Relaxed structures from a DFT study of an adatom of H on free-standing monolayer GeS (puckered)

They can include metastable forms and reference structures, such as a clean host or a free molecule. Learned potentials proposed many of the starting structures, and made any amorphous part.

A slab (Ge50HS50, charge -1), relaxed in r2SCAN+rVV10:
101
Lattice="17.6653 0 0 0 23.0312 0 0 0 19" pbc="T T F"
Ge 0 9.182 7.842
Ge 3.533 9.181 7.831
Ge 7.068 9.189 7.819
Ge 10.598 9.189 7.82
Ge 14.133 9.181 7.832
Ge 7.07 13.778 7.832
Ge 10.597 13.777 7.832
Ge 0 13.844 7.927
Ge 3.524 13.82 7.88
Ge 14.142 13.819 7.881
Ge 7.074 4.506 7.964
Ge 10.592 4.506 7.965
Ge 0 4.58 7.958
Ge 3.571 4.564 7.953
Ge 14.095 4.565 7.954
Ge 7.067 18.348 7.976
Ge 10.599 18.349 7.977
S 5.303 7.58 8.14
S 8.833 7.58 8.135
S 12.363 7.58 8.141
S 8.833 12.139 8.083
S 5.281 12.179 8.107
S 12.385 12.178 8.108
Ge 3.562 18.402 8.103
Ge 14.104 18.402 8.102
S 1.766 7.571 8.152
S 15.9 7.571 8.153
S 1.757 12.201 8.151
S 15.909 12.2 8.152
S 5.327 16.707 8.184
S 8.834 16.733 8.2
S 12.34 16.707 8.185
Ge 0 22.983 8.238
Ge 7.029 22.953 8.161
Ge 10.636 22.954 8.161
S 1.788 3.003 8.314
S 15.877 3.003 8.315
S 1.749 16.805 8.34
S 15.917 16.805 8.339
Ge 0 18.465 8.253
Ge 3.477 22.935 8.268
Ge 14.189 22.936 8.269
S 5.3 2.936 8.35
S 8.833 2.916 8.351
S 12.366 2.937 8.352
S 8.833 21.38 8.429
S 5.266 21.366 8.527
S 12.399 21.367 8.527
S 1.703 21.398 8.75
S 15.962 21.398 8.75
S 0.001 9.886 10.133
S 3.533 9.885 10.12
S 7.064 9.892 10.108
S 10.601 9.892 10.109
S 14.133 9.885 10.122
S 7.075 14.385 10.137
S 10.592 14.385 10.137
S 0 5.345 10.233
S 7.073 5.337 10.218
S 10.593 5.337 10.219
S 3.55 5.355 10.222
S 14.116 5.355 10.223
S 0 14.434 10.243
S 3.552 14.433 10.19
S 14.114 14.433 10.19
S 7.1 18.947 10.303
S 10.567 18.947 10.304
S 7.064 0.682 10.442
S 10.601 0.682 10.442
S 0 0.945 10.446
Ge 1.769 11.495 10.436
Ge 5.3 11.501 10.406
Ge 8.833 11.506 10.389
Ge 12.366 11.501 10.407
Ge 15.897 11.495 10.437
S 3.621 18.847 10.387
S 14.045 18.849 10.386
S 3.523 0.768 10.505
S 14.142 0.768 10.506
Ge 1.776 6.958 10.473
Ge 5.319 6.962 10.462
Ge 8.833 6.952 10.456
Ge 12.347 6.962 10.463
Ge 15.89 6.958 10.474
Ge 5.327 16.048 10.479
Ge 8.833 15.977 10.483
Ge 12.34 16.047 10.479
Ge 1.79 16.032 10.597
Ge 15.877 16.031 10.596
S 0 18.88 10.632
Ge 5.328 2.332 10.688
Ge 8.832 2.287 10.679
Ge 12.337 2.332 10.689
Ge 1.808 2.476 10.66
Ge 15.858 2.476 10.661
Ge 8.833 20.541 10.681
Ge 5.273 20.449 10.77
Ge 12.392 20.451 10.77
Ge 1.552 20.664 11.041
Ge 16.109 20.66 11.041
H -0.002 21.509 11.181

A slab (Ge50HS50, charge -1), relaxed in r2SCAN+rVV10:
101
Lattice="17.6653 0 0 0 23.0312 0 0 0 19" pbc="T T F"
Ge 14.186 22.888 7.146
Ge 17.613 22.888 7.147
Ge 3.521 4.543 7.21
Ge 7.066 4.525 7.21
Ge 10.612 4.543 7.21
Ge 14.139 4.541 7.195
Ge 17.659 4.541 7.195
Ge 3.53 9.184 7.222
Ge 7.066 9.181 7.22
Ge 10.603 9.184 7.222
Ge 14.135 9.195 7.226
Ge 17.663 9.195 7.226
Ge 3.474 22.899 7.248
Ge 10.658 22.899 7.247
Ge 7.066 22.952 7.247
Ge 0.002 13.842 7.302
Ge 3.536 13.801 7.258
Ge 7.066 13.783 7.253
Ge 10.597 13.8 7.257
Ge 14.131 13.842 7.301
Ge 3.537 18.391 7.308
Ge 7.066 18.375 7.298
Ge 10.596 18.391 7.308
Ge 14.165 18.458 7.393
Ge 17.634 18.456 7.392
S 15.899 21.359 7.408
S 5.289 2.932 7.514
S 8.843 2.932 7.514
S 15.899 2.945 7.49
S 1.763 2.951 7.511
S 12.37 2.951 7.511
S 1.761 7.582 7.51
S 5.298 7.574 7.509
S 8.835 7.574 7.509
S 12.372 7.582 7.51
S 15.899 7.586 7.511
S 5.299 12.17 7.525
S 8.834 12.17 7.525
S 12.375 12.202 7.55
S 1.758 12.202 7.55
S 15.899 12.225 7.569
S 1.769 16.8 7.593
S 5.305 16.767 7.592
S 8.828 16.767 7.592
S 12.364 16.801 7.593
S 15.899 16.796 7.615
S 1.733 21.284 7.571
S 5.298 21.35 7.569
S 8.834 21.35 7.569
S 12.399 21.284 7.57
S 3.509 0.628 9.527
S 7.066 0.649 9.533
S 10.623 0.628 9.527
S 14.145 0.619 9.489
S 17.653 0.619 9.489
S 3.53 5.263 9.506
S 7.066 5.252 9.501
S 10.602 5.263 9.505
S 14.137 5.264 9.499
S 17.661 5.264 9.499
S -0.002 9.881 9.528
S 3.53 9.871 9.522
S 7.066 9.866 9.519
S 10.602 9.87 9.522
S 14.134 9.881 9.528
S 7.066 14.437 9.559
S 0.009 14.5 9.603
S 3.544 14.453 9.554
S 10.589 14.453 9.554
S 14.123 14.5 9.603
S 3.547 19.078 9.607
S 7.066 19.072 9.593
S 10.586 19.078 9.607
S 0.072 18.906 9.725
S 14.06 18.907 9.726
Ge 1.714 2.217 9.815
Ge 5.272 2.235 9.814
Ge 8.86 2.235 9.814
Ge 12.419 2.217 9.815
Ge 15.899 2.2 9.806
Ge 1.758 6.862 9.805
Ge 5.299 6.859 9.803
Ge 8.834 6.859 9.803
Ge 12.375 6.862 9.805
Ge 15.899 6.864 9.807
Ge 1.768 11.484 9.837
Ge 5.3 11.476 9.82
Ge 8.833 11.476 9.82
Ge 12.364 11.484 9.836
Ge 15.899 11.489 9.848
Ge 1.79 16.103 9.889
Ge 5.306 16.051 9.875
Ge 8.827 16.05 9.875
Ge 12.343 16.103 9.888
Ge 15.899 16.124 9.908
Ge 1.71 20.648 9.889
Ge 12.423 20.649 9.888
Ge 5.299 20.685 9.877
Ge 8.834 20.685 9.877
Ge 15.899 20.188 10.673
H 15.899 19.097 11.854

A slab (Ge50HS50, charge -1), relaxed in r2SCAN+rVV10:
101
Lattice="17.6653 0 0 0 23.0312 0 0 0 19" pbc="T T F"
S 16.056 21.856 7.923
Ge 3.676 0.049 8.147
Ge 0.225 0.333 8.059
Ge 0.032 18.216 8.118
Ge 14.033 0.081 8.197
Ge 3.535 18.302 8.197
Ge 7.201 22.978 8.235
Ge 0.032 4.673 8.335
Ge 10.584 18.08 8.283
Ge 7.067 18.248 8.296
S 1.843 21.554 8.324
Ge 10.77 22.821 8.34
Ge 7.153 4.637 8.383
Ge 10.63 4.64 8.394
Ge 14.13 4.648 8.357
Ge 3.614 4.694 8.38
Ge 3.531 9.161 8.443
Ge 3.506 13.674 8.394
Ge 7.003 13.65 8.405
Ge 17.648 13.73 8.408
Ge 7.061 9.213 8.48
Ge 14.126 9.236 8.476
Ge 17.655 9.189 8.45
Ge 10.61 9.261 8.493
Ge 10.524 13.804 8.519
Ge 14.116 13.863 8.504
S 1.799 16.669 8.545
S 5.386 21.414 8.465
S 8.898 3 8.64
S 12.385 3.03 8.64
S 15.922 3.041 8.552
S 1.836 3.098 8.594
S 5.372 3.051 8.61
S 5.259 16.7 8.611
Ge 14.162 18.486 8.607
S 8.906 21.314 8.568
S 1.753 7.561 8.717
S 5.306 7.561 8.728
S 15.882 7.596 8.735
S 1.734 12.095 8.723
S 5.234 12.053 8.747
S 8.754 12.061 8.728
S 12.202 16.425 8.663
S 8.73 16.595 8.689
S 15.902 16.754 8.653
S 12.546 21.254 8.746
S 8.859 7.634 8.758
S 12.367 7.628 8.764
S 12.363 12.235 8.779
S 15.868 12.179 8.775
Ge 15.736 20.264 9.65
S 0.049 19.223 10.303
S 0.06 0.701 10.425
S 3.489 19.171 10.429
S 7.133 0.635 10.54
S 3.599 0.686 10.474
S 14.222 0.682 10.52
S 10.678 0.609 10.602
S 10.502 18.938 10.559
S 7.013 19.058 10.556
Ge 1.767 20.853 10.622
S 0.007 5.251 10.664
S 3.565 5.266 10.705
S 7.113 5.279 10.701
S 10.624 5.279 10.711
S 14.15 5.258 10.683
S 3.484 14.444 10.672
S 6.941 14.382 10.696
S 0.014 14.47 10.675
Ge 15.963 2.291 10.832
S 3.492 9.798 10.754
S 7.026 9.814 10.788
S 17.645 9.845 10.756
S 10.598 9.935 10.793
S 14.124 9.904 10.774
S 10.437 14.269 10.823
S 14.144 14.565 10.799
Ge 5.296 20.711 10.765
H 15.552 21.224 10.843
Ge 5.374 2.25 10.87
Ge 8.91 2.208 10.909
Ge 12.431 2.226 10.912
Ge 1.826 2.272 10.854
Ge 5.245 16.045 10.929
Ge 1.754 16.09 10.878
Ge 8.834 20.594 10.858
Ge 1.773 6.853 11.007
Ge 5.334 6.878 11.02
Ge 8.864 6.892 11.039
Ge 12.391 6.871 11.036
Ge 15.91 6.858 11.015
Ge 1.751 11.439 11.031
Ge 8.778 11.517 11.039
Ge 8.753 15.932 11.018
Ge 15.938 16.147 10.973
Ge 12.266 16.156 10.97
S 13.867 18.539 10.961
Ge 5.257 11.408 11.059
Ge 15.9 11.494 11.061
Ge 12.363 11.555 11.068
Ge 12.358 20.348 11.077

A slab (Ge50HS50, charge -1), relaxed in HSE06:
101
Lattice="17.7165 0 0 0 23.2662 0 0 0 19" pbc="T T F"
Ge 3.541 9.249 7.847
Ge 14.176 9.249 7.848
Ge 7.086 9.257 7.832
Ge 10.631 9.258 7.833
Ge 7.087 13.873 7.803
Ge 10.628 13.875 7.805
Ge 0 9.249 7.859
Ge 0 13.945 7.905
Ge 3.531 13.919 7.855
Ge 14.185 13.921 7.858
Ge 7.09 18.478 7.918
Ge 10.625 18.476 7.918
Ge 7.096 4.538 7.982
Ge 10.622 4.538 7.983
Ge 0 4.614 7.982
Ge 3.581 4.596 7.977
Ge 14.136 4.596 7.978
S 8.858 12.237 8.063
S 1.76 12.303 8.142
S 5.291 12.279 8.093
S 12.425 12.281 8.095
S 15.955 12.304 8.143
S 5.341 16.842 8.13
S 12.373 16.839 8.131
S 8.856 16.858 8.141
Ge 14.133 18.549 8.072
Ge 3.581 18.551 8.07
S 1.77 7.64 8.176
S 5.316 7.65 8.162
S 12.4 7.65 8.163
S 15.946 7.64 8.177
S 8.859 7.654 8.155
Ge 0 18.629 8.223
Ge 0 23.205 8.245
Ge 7.046 23.158 8.165
Ge 10.672 23.156 8.166
S 1.793 3.035 8.332
S 15.925 3.034 8.333
S 1.749 16.965 8.297
S 15.968 16.964 8.299
Ge 3.489 23.144 8.275
Ge 14.227 23.142 8.277
S 8.859 2.947 8.365
S 5.318 2.969 8.367
S 12.4 2.969 8.368
S 8.858 21.586 8.422
S 5.278 21.57 8.532
S 12.438 21.568 8.535
S 1.702 21.614 8.748
S 16.015 21.612 8.75
S 0 9.984 10.14
S 3.542 9.983 10.126
S 7.083 9.992 10.11
S 10.633 9.993 10.111
S 14.174 9.984 10.127
S 7.093 14.512 10.097
S 10.621 14.512 10.098
S 3.56 5.403 10.24
S 7.094 5.389 10.229
S 10.623 5.389 10.23
S 14.157 5.403 10.241
S 0 14.574 10.207
S 3.559 14.574 10.152
S 14.157 14.576 10.156
S 7.123 19.09 10.24
S 10.588 19.088 10.24
S 0 5.395 10.251
S 7.086 0.679 10.436
S 10.631 0.679 10.437
S 0.001 0.936 10.448
Ge 1.774 11.597 10.427
Ge 5.313 11.605 10.392
Ge 8.858 11.612 10.369
Ge 12.403 11.606 10.394
Ge 15.943 11.598 10.428
Ge 8.856 16.106 10.426
Ge 5.344 16.188 10.424
Ge 12.37 16.189 10.425
S 3.643 18.987 10.352
S 14.07 18.982 10.354
S 3.535 0.773 10.501
S 14.183 0.772 10.503
Ge 1.781 7.008 10.49
Ge 5.334 7.013 10.476
Ge 8.859 7.005 10.468
Ge 12.383 7.013 10.477
Ge 15.936 7.008 10.491
Ge 1.793 16.175 10.548
Ge 15.924 16.176 10.55
S 0 19.061 10.604
Ge 8.857 20.678 10.647
Ge 5.348 2.329 10.693
Ge 8.859 2.281 10.682
Ge 12.369 2.328 10.694
Ge 1.812 2.473 10.669
Ge 15.906 2.472 10.669
Ge 5.298 20.581 10.749
Ge 12.416 20.576 10.752
Ge 1.552 20.836 11.025
Ge 16.166 20.834 11.026
H 0.001 21.701 11.197

A slab (Ge50HS50, charge -1), relaxed in HSE06:
101
Lattice="17.7165 0 0 0 23.2662 0 0 0 19" pbc="T T F"
Ge 14.177 4.57 7.137
Ge 17.712 4.57 7.137
Ge 3.542 9.27 7.14
Ge 7.087 9.267 7.139
Ge 10.632 9.27 7.142
Ge 14.175 9.281 7.147
Ge 17.714 9.28 7.146
Ge 14.226 23.094 7.141
Ge 17.663 23.094 7.139
Ge 7.087 4.544 7.152
Ge 3.536 4.567 7.151
Ge 10.638 4.567 7.152
Ge 3.548 13.939 7.2
Ge 7.087 13.92 7.194
Ge 10.625 13.94 7.202
Ge 3.473 23.096 7.238
Ge 10.701 23.096 7.241
Ge 7.087 23.156 7.235
Ge 0.003 13.985 7.251
Ge 14.17 13.985 7.252
Ge 3.547 18.574 7.3
Ge 7.087 18.559 7.29
Ge 10.626 18.575 7.303
S 1.767 7.668 7.432
S 5.314 7.66 7.429
S 8.86 7.66 7.43
S 12.406 7.668 7.433
S 15.945 7.674 7.435
Ge 14.203 18.627 7.403
Ge 17.686 18.627 7.401
S 1.77 2.984 7.471
S 5.305 2.956 7.476
S 8.869 2.956 7.477
S 12.403 2.984 7.473
S 15.945 2.982 7.453
S 1.763 12.341 7.479
S 5.315 12.305 7.451
S 8.859 12.305 7.453
S 12.41 12.341 7.481
S 15.945 12.367 7.503
S 15.945 21.584 7.462
S 5.321 16.949 7.569
S 8.852 16.949 7.571
S 1.777 16.975 7.566
S 12.395 16.974 7.568
S 15.945 16.963 7.594
S 1.729 21.484 7.583
S 12.444 21.483 7.586
S 5.311 21.558 7.569
S 8.862 21.558 7.571
S 3.543 5.336 9.429
S 7.087 5.323 9.425
S 10.631 5.337 9.431
S 14.177 5.339 9.425
S 17.714 5.339 9.424
S -0.001 9.99 9.439
S 3.541 9.978 9.432
S 7.087 9.973 9.431
S 10.632 9.978 9.433
S 14.175 9.99 9.44
S 3.517 0.645 9.499
S 10.657 0.645 9.501
S 7.087 0.661 9.505
S 14.182 0.656 9.46
S 17.708 0.656 9.459
S 3.557 14.588 9.497
S 7.086 14.572 9.5
S 10.616 14.588 9.499
S 0.013 14.638 9.553
S 14.16 14.638 9.554
S 3.558 19.262 9.599
S 7.086 19.262 9.584
S 10.615 19.262 9.602
Ge 1.766 6.937 9.723
Ge 5.316 6.932 9.72
Ge 8.857 6.932 9.72
Ge 12.408 6.937 9.724
Ge 15.945 6.938 9.726
Ge 5.316 11.582 9.736
Ge 8.857 11.582 9.737
S 0.088 19.054 9.738
S 14.085 19.052 9.741
Ge 1.725 2.247 9.775
Ge 5.287 2.249 9.773
Ge 8.886 2.249 9.775
Ge 12.449 2.247 9.777
Ge 15.945 2.234 9.767
Ge 1.775 11.59 9.754
Ge 12.399 11.59 9.756
Ge 15.945 11.594 9.769
Ge 1.8 16.239 9.847
Ge 5.322 16.182 9.835
Ge 8.85 16.182 9.837
Ge 12.374 16.239 9.849
Ge 15.945 16.256 9.873
Ge 1.709 20.82 9.893
Ge 12.465 20.819 9.896
Ge 5.313 20.872 9.87
Ge 8.859 20.872 9.871
Ge 15.945 20.26 10.758
H 15.946 19.092 11.863

A slab (Ge50HS50, charge -2, net moment 1 μB), relaxed in r2SCAN+rVV10:
101
Lattice="17.6653 0 0 0 23.0312 0 0 0 19" pbc="T T F"
Ge 17.572 17.735 7.447
S 2.008 20.708 8.335
Ge 3.467 22.584 8.344
Ge 3.526 18.596 8.438
H 17.389 18.999 8.362
Ge 10.644 13.688 8.54
Ge 0.019 13.827 8.468
Ge 14.128 13.762 8.533
Ge 3.554 13.887 8.491
Ge 7.122 18.194 8.463
Ge 10.638 18.326 8.548
Ge 0.002 9.174 8.617
Ge 3.521 9.189 8.604
Ge 7.045 9.208 8.625
Ge 14.149 9.165 8.641
Ge 7.122 13.831 8.583
S 15.815 16.588 8.639
S 1.81 16.838 8.586
Ge 14.21 18.364 8.563
Ge 7.084 22.912 8.59
Ge 3.451 4.505 8.692
Ge 7.006 4.531 8.685
Ge 10.565 4.573 8.735
Ge 10.591 9.192 8.655
S 5.463 16.558 8.716
Ge 10.656 22.994 8.728
Ge 17.634 4.543 8.777
Ge 14.13 4.556 8.77
S 1.79 12.225 8.794
S 5.312 12.246 8.829
S 15.926 12.188 8.814
S 8.951 16.662 8.826
S 12.41 16.755 8.801
S 5.403 21.25 8.823
Ge 14.21 0.058 8.891
S 5.239 2.921 8.94
S 5.285 7.589 8.934
S 8.871 12.105 8.85
S 12.405 12.085 8.882
S 8.903 21.367 8.893
S 8.796 2.959 9.014
S 1.763 7.577 8.952
S 8.803 7.594 8.95
S 12.363 7.573 8.953
S 15.913 7.562 8.978
S 1.692 2.929 9.084
S 12.332 2.994 9.097
S 12.441 21.439 9.051
S 15.879 2.963 9.168
S 15.913 21.494 9.235
Ge 0.218 22.777 9.433
S 3.393 0.434 10.734
S 0.057 14.569 10.722
Ge 1.539 20.759 10.708
S 10.676 14.395 10.82
S 14.188 14.483 10.816
S 3.514 14.609 10.757
S 3.603 18.888 10.777
S 7.139 18.935 10.768
S 7.014 0.543 10.896
S 0.027 9.95 10.877
S 10.61 9.865 10.942
S 14.178 9.902 10.916
S 3.532 9.966 10.863
S 7.042 9.952 10.899
S 7.149 14.389 10.886
Ge 1.751 16.324 10.92
S 14.15 18.915 10.899
S 10.63 18.994 10.853
S 10.543 0.645 11.037
S 3.522 5.296 10.97
S 7.016 5.278 10.968
S 10.552 5.337 11.01
S 14.105 5.356 11.039
Ge 5.361 16.145 11.002
Ge 15.978 16.182 10.975
S 0.003 5.317 11.057
Ge 1.781 11.604 11.095
Ge 5.291 11.601 11.123
Ge 15.927 11.562 11.123
Ge 8.904 15.993 11.131
Ge 12.411 16.049 11.099
S 17.659 19.098 11.138
Ge 5.299 20.467 11.119
S 14.073 0.762 11.205
Ge 5.13 2.013 11.17
Ge 5.273 6.907 11.233
Ge 8.762 6.917 11.25
Ge 8.849 11.533 11.154
Ge 12.384 11.491 11.185
Ge 8.834 20.556 11.155
Ge 8.72 2.189 11.29
Ge 1.785 6.921 11.263
Ge 15.9 6.943 11.295
Ge 12.327 6.96 11.263
Ge 12.422 20.526 11.269
Ge 1.88 2.208 11.394
Ge 12.263 2.295 11.403
Ge 15.764 2.473 11.532
Ge 15.889 20.535 11.473
S 17.549 0.901 11.553

A slab (Ge50HS50, charge -2, net moment 1 μB), relaxed in r2SCAN+rVV10:
101
Lattice="17.6653 0 0 0 23.0312 0 0 0 19" pbc="T T F"
Ge 0.005 17.547 7.573
H 0.006 18.896 8.382
Ge 7.078 13.726 8.65
Ge 10.597 13.727 8.65
Ge 0.005 13.783 8.63
Ge 3.572 13.771 8.641
Ge 14.104 13.772 8.641
Ge 3.474 18.348 8.635
Ge 14.202 18.348 8.635
Ge 7.072 18.381 8.646
Ge 10.603 18.38 8.646
Ge 0.006 4.562 8.74
Ge 3.537 4.56 8.737
Ge 7.075 4.557 8.731
Ge 10.601 4.557 8.731
Ge 14.139 4.56 8.736
Ge 0.006 9.168 8.696
Ge 3.549 9.161 8.702
Ge 7.073 9.157 8.712
Ge 10.602 9.157 8.712
Ge 14.127 9.161 8.702
Ge 3.488 22.949 8.733
Ge 14.188 22.948 8.732
Ge 7.046 22.966 8.725
Ge 10.63 22.966 8.724
S 1.84 16.599 8.809
S 15.836 16.6 8.809
Ge 0.005 22.94 8.752
S 1.785 12.178 8.942
S 15.891 12.178 8.942
S 5.313 16.784 8.92
S 8.838 16.771 8.931
S 12.363 16.783 8.919
S 5.306 2.962 9.04
S 8.838 2.954 9.048
S 12.37 2.963 9.039
S 1.773 7.569 9.024
S 5.307 7.554 9.026
S 8.838 7.56 9.031
S 12.369 7.554 9.026
S 15.903 7.57 9.024
S 5.319 12.133 8.991
S 8.838 12.127 8.985
S 12.356 12.133 8.99
S 5.281 21.361 9.019
S 8.838 21.384 9.013
S 12.395 21.361 9.018
S 1.77 2.967 9.055
S 15.907 2.967 9.054
S 1.755 21.358 9.076
S 15.921 21.357 9.075
S 0.005 14.473 10.919
S 3.539 14.5 10.938
S 7.076 14.466 10.939
S 10.599 14.466 10.939
S 14.137 14.5 10.937
S 7.063 0.632 11.033
S 10.613 0.632 11.033
S 3.541 0.661 11.038
S 14.135 0.66 11.036
S 0.005 5.28 11.043
S 3.538 5.278 11.042
S 7.073 5.267 11.042
S 10.603 5.267 11.042
S 14.138 5.278 11.042
S 0.005 9.907 10.985
S 3.535 9.89 10.999
S 7.074 9.858 11.025
S 10.602 9.859 11.025
S 14.141 9.889 10.999
S 3.499 18.978 10.958
S 7.073 19.041 10.965
S 10.603 19.041 10.965
S 14.177 18.978 10.957
S 0.005 0.651 11.067
Ge 1.73 16.141 11.152
Ge 5.31 16.084 11.227
Ge 8.838 16.067 11.239
Ge 12.365 16.085 11.226
Ge 15.945 16.141 11.152
S 0.005 19.084 11.239
Ge 5.304 2.247 11.344
Ge 12.373 2.247 11.343
Ge 1.772 6.883 11.336
Ge 5.311 6.874 11.341
Ge 12.365 6.874 11.341
Ge 15.903 6.883 11.335
Ge 1.777 11.518 11.255
Ge 5.316 11.48 11.3
Ge 8.838 11.464 11.311
Ge 12.36 11.481 11.3
Ge 15.898 11.518 11.254
Ge 5.249 20.581 11.298
Ge 8.838 20.639 11.303
Ge 12.427 20.582 11.297
Ge 1.771 2.246 11.362
Ge 8.838 2.22 11.352
Ge 15.905 2.246 11.362
Ge 8.838 6.868 11.35
Ge 1.737 20.6 11.427
Ge 15.939 20.601 11.426

A slab (Ge50HS50, charge -2, net moment 1 μB), relaxed in r2SCAN+rVV10:
101
Lattice="17.6653 0 0 0 23.0312 0 0 0 19" pbc="T T F"
H 1.779 19.209 7.802
Ge 0.23 18.359 7.943
Ge 3.333 18.352 7.948
Ge 7.055 18.142 8.228
Ge 14.162 18.136 8.225
Ge 7.106 0.032 8.299
Ge 14.112 0.032 8.298
Ge 3.587 0.176 8.317
Ge 17.632 0.176 8.318
Ge 10.608 18.231 8.324
Ge 10.609 23.023 8.318
Ge 3.567 13.702 8.401
Ge 17.65 13.703 8.401
S 1.778 16.579 8.361
Ge 3.554 4.644 8.501
Ge 7.095 4.647 8.518
Ge 10.609 4.639 8.532
Ge 14.122 4.647 8.518
Ge 17.663 4.644 8.502
Ge 7.105 13.72 8.525
Ge 10.607 13.653 8.524
Ge 14.11 13.723 8.525
S 5.302 21.499 8.481
S 15.916 21.499 8.48
S 1.777 21.678 8.536
Ge 0.005 9.166 8.551
Ge 3.547 9.165 8.551
Ge 7.077 9.17 8.585
Ge 10.608 9.178 8.61
Ge 14.139 9.172 8.585
S 5.4 16.545 8.608
S 15.816 16.539 8.606
S 8.842 21.417 8.557
S 12.376 21.417 8.556
S 8.875 16.642 8.707
S 12.339 16.64 8.707
S 1.776 3.039 8.752
S 5.327 3.044 8.766
S 8.85 3.028 8.777
S 12.368 3.028 8.777
S 15.89 3.044 8.766
S 1.776 12.115 8.762
S 5.329 12.113 8.818
S 15.887 12.115 8.817
S 1.776 7.566 8.861
S 5.31 7.562 8.876
S 8.841 7.571 8.897
S 12.376 7.572 8.897
S 15.906 7.564 8.876
S 8.851 12.068 8.878
S 12.364 12.068 8.878
S 0.074 19.098 10.237
S 3.48 19.098 10.24
S 7.042 19.069 10.471
S 14.177 19.067 10.467
S 7.074 0.636 10.644
S 14.143 0.636 10.643
S 10.609 19.082 10.576
S 10.609 0.612 10.654
S 3.563 0.699 10.67
S 17.654 0.699 10.67
S 0.029 14.498 10.656
S 3.523 14.499 10.657
Ge 1.775 16.153 10.747
Ge 5.251 20.637 10.723
Ge 15.967 20.635 10.72
Ge 1.776 20.683 10.749
S 0.011 5.25 10.838
S 3.54 5.25 10.838
S 0.019 9.876 10.849
S 3.532 9.874 10.85
S 7.1 14.401 10.822
S 10.607 14.422 10.813
S 14.115 14.4 10.822
Ge 8.806 20.655 10.842
Ge 12.414 20.653 10.84
S 7.078 5.261 10.856
S 10.609 5.257 10.869
S 14.139 5.262 10.855
S 10.608 9.814 10.929
S 7.056 9.856 10.898
S 14.161 9.859 10.898
Ge 5.335 16.094 10.893
Ge 15.88 16.094 10.89
Ge 8.849 2.2 11.043
Ge 12.369 2.2 11.042
Ge 1.775 2.273 11.038
Ge 5.343 2.258 11.046
Ge 15.875 2.258 11.046
Ge 8.843 16.034 11.039
Ge 12.372 16.033 11.039
Ge 1.776 11.509 11.084
Ge 5.297 11.486 11.134
Ge 15.919 11.488 11.133
Ge 1.775 6.852 11.165
Ge 5.306 6.852 11.178
Ge 8.844 6.858 11.198
Ge 12.373 6.859 11.198
Ge 15.912 6.853 11.178
Ge 8.845 11.444 11.19
Ge 12.37 11.445 11.189

A slab (Ge50HS50, charge +1), relaxed in HSE06:
101
Lattice="17.7165 0 0 0 23.2662 0 0 0 19" pbc="T T F"
Ge 0.065 0.052 7.836
Ge 14.111 0.053 7.84
Ge 0.009 4.605 7.826
Ge 3.554 4.596 7.826
Ge 7.089 4.598 7.834
Ge 10.623 4.596 7.832
Ge 14.165 4.605 7.83
Ge 0.01 18.473 7.787
Ge 14.165 18.473 7.791
Ge 7.089 23.233 7.822
Ge 3.592 23.257 7.816
Ge 10.585 23.258 7.822
Ge 0.003 9.223 7.86
Ge 3.55 9.228 7.863
Ge 7.09 9.23 7.868
Ge 10.627 9.228 7.869
Ge 14.171 9.223 7.864
Ge 0.003 13.845 7.87
Ge 14.173 13.845 7.873
Ge 3.545 13.876 7.885
Ge 7.09 13.899 7.895
Ge 10.633 13.876 7.89
Ge 3.543 18.575 7.867
Ge 7.09 18.579 7.877
Ge 10.635 18.576 7.873
S 15.946 21.655 8.032
S 1.775 2.978 8.122
S 5.32 2.981 8.132
S 8.858 2.981 8.136
S 12.401 2.977 8.129
S 15.946 2.989 8.116
S 5.324 21.617 8.134
S 8.854 21.618 8.137
S 1.784 21.657 8.103
S 12.392 21.659 8.107
S 1.778 7.617 8.16
S 5.32 7.619 8.165
S 8.858 7.619 8.169
S 12.398 7.617 8.166
S 15.946 7.614 8.159
S 1.78 12.263 8.196
S 5.321 12.293 8.212
S 8.856 12.293 8.216
S 12.396 12.263 8.201
S 15.946 12.25 8.189
S 1.772 16.949 8.202
S 12.404 16.949 8.21
S 15.946 16.913 8.168
S 5.307 16.983 8.206
S 8.872 16.983 8.21
Ge 15.948 20.66 10.028
S 0.003 0.682 10.123
S 3.55 0.671 10.12
S 7.087 0.67 10.124
S 10.625 0.67 10.127
S 14.175 0.682 10.127
S 0.004 5.28 10.128
S 3.545 5.28 10.129
S 7.087 5.283 10.139
S 10.631 5.279 10.136
S 14.174 5.28 10.132
S 0.016 19.325 10.123
S 14.162 19.327 10.127
S 0.004 9.92 10.166
S 3.55 9.93 10.168
S 7.088 9.935 10.173
S 10.627 9.93 10.174
S 14.173 9.92 10.17
S -0.001 14.582 10.175
S 3.541 14.623 10.186
S 10.635 14.622 10.191
S 14.179 14.582 10.178
S 7.088 14.652 10.191
S 7.088 19.323 10.167
S 3.523 19.355 10.152
S 10.654 19.357 10.158
Ge 1.793 2.297 10.423
Ge 5.326 2.287 10.432
Ge 8.848 2.287 10.436
Ge 12.384 2.296 10.429
Ge 15.948 2.317 10.41
Ge 5.33 20.948 10.445
Ge 8.845 20.949 10.448
Ge 1.824 21.025 10.405
Ge 12.353 21.027 10.409
Ge 1.778 6.89 10.452
Ge 5.316 6.889 10.458
Ge 8.859 6.889 10.462
Ge 12.4 6.889 10.458
Ge 15.948 6.889 10.451
Ge 1.775 11.523 10.493
Ge 5.317 11.534 10.504
Ge 8.858 11.533 10.507
Ge 12.403 11.522 10.498
Ge 15.948 11.517 10.49
Ge 1.761 16.186 10.506
Ge 5.308 16.243 10.504
Ge 8.867 16.243 10.507
Ge 12.416 16.184 10.513
Ge 15.947 16.165 10.486
H 15.951 21.61 11.213
